Relaxed structures from a DFT study of B substituting for Si at the coincidence interface of C54 TiSi2(001) with Si-terminated 3C-SiC(111)

They can include metastable forms and reference structures, such as a clean host or a free molecule. Learned potentials proposed many of the starting structures, and made any amorphous part.

A slab (BC28Si69Ti21, net moment 1 μB), relaxed in r2SCAN with the first 23 atoms held:
119
Lattice="7.1153 4.1324 0 -7.1577 4.1324 0 0 0 36.32" pbc="T T F"
Si 2.013 2.316 14.02
Si -1.06 2.913 13.993
Si 0.956 5.28 13.977
Si -2.12 5.855 14.02
Si -0.066 8.226 14.012
Si -4.133 3.515 14.056
Si 4.022 4.667 14.057
C -3.802 5.279 14.547
C 0.277 1.771 14.618
C -0.731 4.649 14.614
C -2.76 2.281 14.693
C 5.426 3.492 14.686
C 2.333 4.121 14.692
C 1.263 7.054 14.693
Ti -1.344 1.059 16.422
Si 0.933 2.021 16.514
Si -1.376 4.418 16.481
Ti 0.907 5.341 16.52
Si -3.173 2.805 16.6
Si 2.775 3.618 16.587
Si -6.112 3.726 16.58
Si -1.448 6.82 16.588
Ti -3.806 5.271 16.728
Si 2.006 2.318 6.502
Si -1.057 2.916 6.505
Si -4.112 3.499 6.5
Si 4.035 4.677 6.502
Si 0.969 5.273 6.504
Si -2.089 5.854 6.5
Si -0.063 8.226 6.504
C 0.304 1.733 7.103
C -2.753 2.316 7.103
C 5.397 3.494 7.098
C 2.332 4.092 7.1
C -0.728 4.682 7.11
C -3.79 5.271 7.102
C 1.301 7.046 7.101
Si 0.304 1.729 9.001
Si -2.756 2.318 8.999
Si 5.394 3.498 8.995
Si 2.331 4.09 8.998
Si -0.733 4.682 9.003
Si -3.792 5.273 8.999
Si 1.302 7.044 9
C -1.395 1.134 9.617
C 3.695 2.912 9.617
C 0.629 3.503 9.615
C -2.433 4.091 9.619
C -5.487 4.682 9.622
C 2.664 5.857 9.62
C -0.396 6.454 9.615
Si -1.398 1.134 11.507
Si 3.695 2.909 11.511
Si 0.625 3.494 11.501
Si -2.439 4.093 11.512
Si -5.484 4.683 11.516
Si 2.671 5.859 11.512
Si -0.405 6.46 11.501
C 1.986 2.336 12.121
C -1.083 2.905 12.113
C -4.131 3.482 12.143
C 0.964 5.272 12.117
C -2.089 5.87 12.121
C -0.07 8.229 12.126
C 4.029 4.672 12.152
Ti -0.228 3.204 18.558
Si -0.165 0.468 18.719
Si -2.611 1.714 18.682
Ti -4.899 3.178 18.68
Ti 4.456 3.221 18.679
Si 2.186 4.677 18.693
Si -0.289 5.943 18.739
Si 2.101 1.776 18.827
Si -2.56 4.631 18.831
Si -0.26 1.817 20.805
Ti 2.151 3.233 20.848
Si -0.194 4.582 20.806
Ti -2.598 3.166 20.854
Si -4.965 4.564 20.861
Si 4.584 4.582 20.868
Si 2.09 5.946 20.86
Si -2.635 5.972 20.866
Ti -0.244 7.337 20.865
Ti 0.975 1.135 22.963
Si -1.365 2.526 22.986
Si 3.364 2.526 22.972
Si -3.822 3.866 22.989
Si 0.917 3.873 22.965
Si 5.696 3.876 22.995
Ti -1.417 5.254 22.972
Ti 3.335 5.272 22.992
Si 0.994 6.672 22.98
Ti -1.353 1.123 25.145
Si -3.76 2.537 25.145
Si 1.001 2.553 25.066
Si -6.248 3.879 25.145
Si -1.454 3.85 25.117
Si 3.334 3.879 25.094
Ti -3.783 5.274 25.103
Ti 0.94 5.276 25.103
Si -1.381 6.647 25.116
B 0.196 0.649 26.922
Si 1.996 1.739 27.231
Ti 4.443 3.101 27.206
Si 2.091 4.522 27.194
Si -2.596 1.703 27.273
Ti -0.255 3.122 27.271
Ti -4.97 3.214 27.296
Si -2.577 4.574 27.273
Si -0.289 5.85 27.255
Si -0.106 7.831 28.67
Si -4.135 4.933 29.212
Si 2.476 5.697 29.223
Ti -2.43 3.025 29.377
Ti 2.254 3.183 29.355
Ti -1.779 6.026 29.371
Si 4.658 4.49 29.501
Si -0.098 1.888 29.591
Si -0.039 4.23 29.764

A slab (BC28Si69Ti21, net moment 1 μB), relaxed in r2SCAN with the first 23 atoms held:
119
Lattice="7.1153 4.1324 0 -7.1577 4.1324 0 0 0 36.32" pbc="T T F"
Si 2.013 2.316 14.02
Si -1.06 2.913 13.993
Si 0.956 5.28 13.977
Si -2.12 5.855 14.02
Si -0.066 8.226 14.012
Si -4.133 3.515 14.056
Si 4.022 4.667 14.057
C -3.802 5.279 14.547
C 0.277 1.771 14.618
C -0.731 4.649 14.614
C -2.76 2.281 14.693
C 5.426 3.492 14.686
C 2.333 4.121 14.692
C 1.263 7.054 14.693
Ti -1.344 1.059 16.422
Si 0.933 2.021 16.514
Si -1.376 4.418 16.481
Ti 0.907 5.341 16.52
Si -3.173 2.805 16.6
Si 2.775 3.618 16.587
Si -6.112 3.726 16.58
Si -1.448 6.82 16.588
Ti -3.806 5.271 16.728
Si 2.005 2.318 6.502
Si -1.057 2.916 6.504
Si -4.112 3.499 6.5
Si 4.035 4.677 6.502
Si 0.968 5.273 6.504
Si -2.089 5.854 6.5
Si -0.063 8.226 6.503
C 0.304 1.733 7.103
C -2.753 2.316 7.102
C 5.397 3.494 7.097
C 2.332 4.092 7.1
C -0.728 4.682 7.11
C -3.79 5.271 7.102
C 1.301 7.045 7.101
Si 0.304 1.729 9.001
Si -2.756 2.318 8.999
Si 5.394 3.498 8.995
Si 2.331 4.09 8.998
Si -0.733 4.682 9.003
Si -3.792 5.273 8.999
Si 1.302 7.043 9
C -1.395 1.134 9.616
C 3.695 2.912 9.617
C 0.629 3.502 9.615
C -2.433 4.091 9.619
C -5.487 4.681 9.621
C 2.664 5.857 9.62
C -0.396 6.454 9.614
Si -1.398 1.134 11.507
Si 3.695 2.909 11.511
Si 0.625 3.494 11.501
Si -2.439 4.093 11.512
Si -5.484 4.683 11.516
Si 2.671 5.859 11.511
Si -0.405 6.46 11.501
C 1.986 2.335 12.121
C -1.083 2.905 12.113
C -4.131 3.482 12.143
C 0.964 5.272 12.117
C -2.089 5.869 12.121
C -0.07 8.229 12.126
C 4.029 4.672 12.152
Ti -0.229 3.203 18.561
Si -0.166 0.468 18.716
Si -2.61 1.714 18.68
Ti -4.898 3.181 18.682
Ti 4.454 3.221 18.678
Si 2.185 4.675 18.692
Si -0.288 5.94 18.738
Si 2.1 1.776 18.83
Si -2.56 4.631 18.831
Si -0.258 1.813 20.804
Si -0.195 4.581 20.814
Si 2.089 5.946 20.847
Ti -2.602 3.169 20.852
Ti 2.147 3.232 20.853
Si -4.972 4.565 20.87
Si 4.579 4.581 20.86
Si -2.641 5.969 20.867
Ti -0.251 7.335 20.858
Ti 0.974 1.148 22.98
Si -1.364 2.528 22.977
Si 3.368 2.523 22.98
Si -3.82 3.872 22.997
Si 0.909 3.857 22.979
Si 5.689 3.878 22.98
Ti -1.418 5.265 22.974
Ti 3.333 5.273 22.977
Si 0.99 6.658 22.956
Ti -1.373 1.128 25.113
Si -3.737 2.516 25.126
Si -6.232 3.817 25.067
Si -1.451 3.842 25.096
Si 3.307 3.894 25.069
Ti -3.83 5.276 25.145
Ti 0.917 5.274 25.089
Si -1.43 6.673 25.126
Si 1.052 2.541 25.174
Si 0.257 0.792 27.142
B 2.095 1.83 27.184
Ti 4.302 3.024 27.202
Si -2.523 4.535 27.228
Si 2.08 4.542 27.16
Si -0.327 5.931 27.221
Si -2.567 1.67 27.263
Ti -4.937 3.22 27.268
Ti -0.239 3.242 27.301
Si -4.148 5.051 28.933
Si 0.203 7.505 29.027
Si 2.433 5.725 29.204
Ti -2.481 3.031 29.348
Ti 2.197 3.207 29.285
Si 4.672 4.467 29.411
Ti -1.795 5.966 29.36
Si -0.158 1.788 29.487
Si -0.076 4.146 29.844

A slab (BC28Si69Ti21, net moment 7 μB), relaxed in r2SCAN with the first 23 atoms held:
119
Lattice="7.1153 4.1324 0 -7.1577 4.1324 0 0 0 36.32" pbc="T T F"
Si 2.013 2.316 14.02
Si -1.06 2.913 13.993
Si 0.956 5.28 13.977
Si -2.12 5.855 14.02
Si -0.066 8.226 14.012
Si -4.133 3.515 14.056
Si 4.022 4.667 14.057
C -3.802 5.279 14.547
C 0.277 1.771 14.618
C -0.731 4.649 14.614
C -2.76 2.281 14.693
C 5.426 3.492 14.686
C 2.333 4.121 14.692
C 1.263 7.054 14.693
Ti -1.344 1.059 16.422
Si 0.933 2.021 16.514
Si -1.376 4.418 16.481
Ti 0.907 5.341 16.52
Si -3.173 2.805 16.6
Si 2.775 3.618 16.587
Si -6.112 3.726 16.58
Si -1.448 6.82 16.588
Ti -3.806 5.271 16.728
Si 2.005 2.319 6.498
Si -1.055 2.908 6.5
Si -4.116 3.5 6.498
Si 4.033 4.68 6.498
Si 0.972 5.271 6.499
Si -2.091 5.861 6.495
Si -0.061 8.222 6.5
C 0.308 1.728 7.106
C -2.753 2.319 7.104
C 5.396 3.499 7.101
C 2.334 4.09 7.103
C -0.728 4.681 7.102
C -3.789 5.272 7.103
C 1.303 7.042 7.106
Si 0.305 1.727 9.002
Si -2.756 2.319 9
Si 5.394 3.499 8.997
Si 2.332 4.089 8.999
Si -0.733 4.682 8.998
Si -3.791 5.272 9
Si 1.302 7.042 9.002
C -1.395 1.135 9.617
C 3.696 2.911 9.618
C 0.629 3.503 9.613
C -2.432 4.092 9.618
C -5.486 4.68 9.623
C 2.665 5.856 9.621
C -0.397 6.453 9.614
Si -1.398 1.135 11.507
Si 3.695 2.909 11.511
Si 0.625 3.494 11.5
Si -2.438 4.093 11.511
Si -5.484 4.683 11.517
Si 2.671 5.859 11.512
Si -0.405 6.46 11.5
C 1.986 2.336 12.121
C -1.083 2.905 12.113
C -4.13 3.482 12.143
C 0.964 5.272 12.117
C -2.089 5.869 12.121
C -0.07 8.229 12.125
C 4.03 4.672 12.152
Ti -0.23 3.202 18.559
Si -0.166 0.466 18.716
Si -2.613 1.71 18.678
Ti -4.9 3.178 18.684
Ti 4.455 3.22 18.678
Si 2.185 4.675 18.693
Si -0.289 5.939 18.739
Si 2.102 1.779 18.83
Si -2.562 4.635 18.833
Si -0.262 1.812 20.805
Ti -2.599 3.166 20.844
Si -0.191 4.581 20.81
Ti 2.151 3.234 20.858
Si -4.975 4.566 20.864
Si 4.585 4.584 20.856
Si 2.093 5.944 20.857
Si -2.636 5.972 20.868
Ti -0.243 7.333 20.859
Ti 0.966 1.135 22.977
Si 3.369 2.531 22.986
Si -1.362 2.552 22.971
Si -3.817 3.881 22.97
Si 0.917 3.865 22.987
Si 5.682 3.857 22.97
Ti -1.417 5.261 22.978
Ti 3.338 5.266 22.979
Si 0.989 6.654 22.977
Ti -1.387 1.123 25.057
Si -3.797 2.537 25.103
Si 0.992 2.537 25.118
Si -6.178 3.845 25.109
Si -1.459 3.883 25.138
Si 3.31 3.879 25.12
Ti -3.791 5.27 25.101
Ti 0.94 5.272 25.124
Si -1.384 6.655 25.14
Si -0.073 0.615 27.137
Si -2.554 1.89 27.078
Si 2.053 4.534 27.226
Si 2.142 1.786 27.253
Ti -4.957 3.174 27.32
Ti -0.247 3.205 27.333
Ti 4.503 3.198 27.271
Si -2.642 4.588 27.31
Si -0.322 5.878 27.282
B 3.425 5.18 28.527
Si 0.074 7.517 29.082
Ti -2.541 2.898 29.341
Si -4.258 4.827 29.306
Ti 2.338 3.234 29.354
Ti -1.767 5.78 29.44
Si -0.216 1.67 29.495
Si 4.762 4.273 29.78
Si -0.099 3.939 29.99

A slab (BC28Si69Ti21, net moment 4 μB), relaxed in r2SCAN with the first 23 atoms held:
119
Lattice="7.1153 4.1324 0 -7.1577 4.1324 0 0 0 36.32" pbc="T T F"
Si 2.013 2.316 14.02
Si -1.06 2.913 13.993
Si 0.956 5.28 13.977
Si -2.12 5.855 14.02
Si -0.066 8.226 14.012
Si -4.133 3.515 14.056
Si 4.022 4.667 14.057
C -3.802 5.279 14.547
C 0.277 1.771 14.618
C -0.731 4.649 14.614
C -2.76 2.281 14.693
C 5.426 3.492 14.686
C 2.333 4.121 14.692
C 1.263 7.054 14.693
Ti -1.344 1.059 16.422
Si 0.933 2.021 16.514
Si -1.376 4.418 16.481
Ti 0.907 5.341 16.52
Si -3.173 2.805 16.6
Si 2.775 3.618 16.587
Si -6.112 3.726 16.58
Si -1.448 6.82 16.588
Ti -3.806 5.271 16.728
B -2.754 2.319 5.536
Si 2.006 2.319 6.467
Si -1.116 2.89 6.507
Si -4.068 3.455 6.506
Si 4.047 4.744 6.505
Si 0.964 5.261 6.464
Si -2.095 5.872 6.46
Si -0.049 8.22 6.465
C 0.294 1.734 7.068
C 5.397 3.519 7.064
C 2.347 4.098 7.066
C -0.745 4.673 7.065
C -3.787 5.255 7.064
C 1.319 7.03 7.069
C -2.753 2.319 7.328
Si 0.299 1.727 8.984
Si 5.394 3.507 8.978
Si 2.336 4.094 8.981
Si -0.74 4.678 8.979
Si -3.788 5.266 8.982
Si 1.309 7.037 8.984
Si -2.755 2.319 9.108
C -1.383 1.126 9.646
C 3.696 2.911 9.597
C 0.629 3.503 9.592
C -2.43 4.107 9.647
C -5.487 4.68 9.602
C 2.65 5.85 9.649
C -0.397 6.453 9.588
Si -1.388 1.127 11.52
Si 3.695 2.91 11.501
Si 0.623 3.494 11.489
Si -2.436 4.105 11.525
Si -5.483 4.682 11.507
Si 2.66 5.855 11.525
Si -0.405 6.46 11.489
C 1.986 2.336 12.112
C -1.082 2.905 12.114
C -4.131 3.483 12.144
C 0.956 5.269 12.119
C -2.088 5.878 12.123
C -0.063 8.224 12.127
C 4.029 4.67 12.153
Ti -0.23 3.202 18.557
Si -0.165 0.466 18.717
Si -2.61 1.711 18.678
Ti -4.9 3.178 18.685
Ti 4.454 3.22 18.677
Si 2.184 4.674 18.695
Si -0.289 5.939 18.74
Si 2.099 1.778 18.828
Si -2.562 4.634 18.831
Si -0.263 1.814 20.802
Ti -2.599 3.167 20.844
Si -0.191 4.58 20.808
Ti 2.15 3.231 20.857
Si -4.97 4.565 20.863
Si 4.582 4.582 20.862
Si 2.092 5.946 20.862
Si -2.639 5.973 20.867
Ti -0.243 7.334 20.862
Ti 0.968 1.139 22.965
Si -1.363 2.545 22.975
Si 3.369 2.534 22.983
Si -3.818 3.871 22.976
Si 0.917 3.865 22.988
Si 5.685 3.863 22.977
Ti -1.417 5.256 22.971
Ti 3.337 5.264 22.991
Si 0.981 6.65 22.983
Ti -1.419 1.133 25.084
Si -3.763 2.539 25.115
Si 0.993 2.544 25.107
Si -6.186 3.863 25.097
Si -1.457 3.874 25.138
Si 3.292 3.879 25.137
Ti -3.788 5.27 25.098
Ti 0.956 5.266 25.134
Si -1.373 6.641 25.116
Si -0.08 0.644 27.124
Si -2.621 1.776 27.236
Si 2.15 1.807 27.234
Ti 4.542 3.147 27.213
Ti -4.985 3.212 27.287
Ti -0.22 3.237 27.304
Si -2.632 4.582 27.284
Si 2.174 4.617 27.314
Si -0.272 5.884 27.284
Si 0.013 7.562 29.052
Si 4.533 4.596 29.349
Si -4.343 4.806 29.297
Ti -2.476 3.027 29.371
Ti 2.261 3.177 29.36
Ti -1.794 5.788 29.382
Si -0.178 1.762 29.475
Si -0.049 4.067 29.909
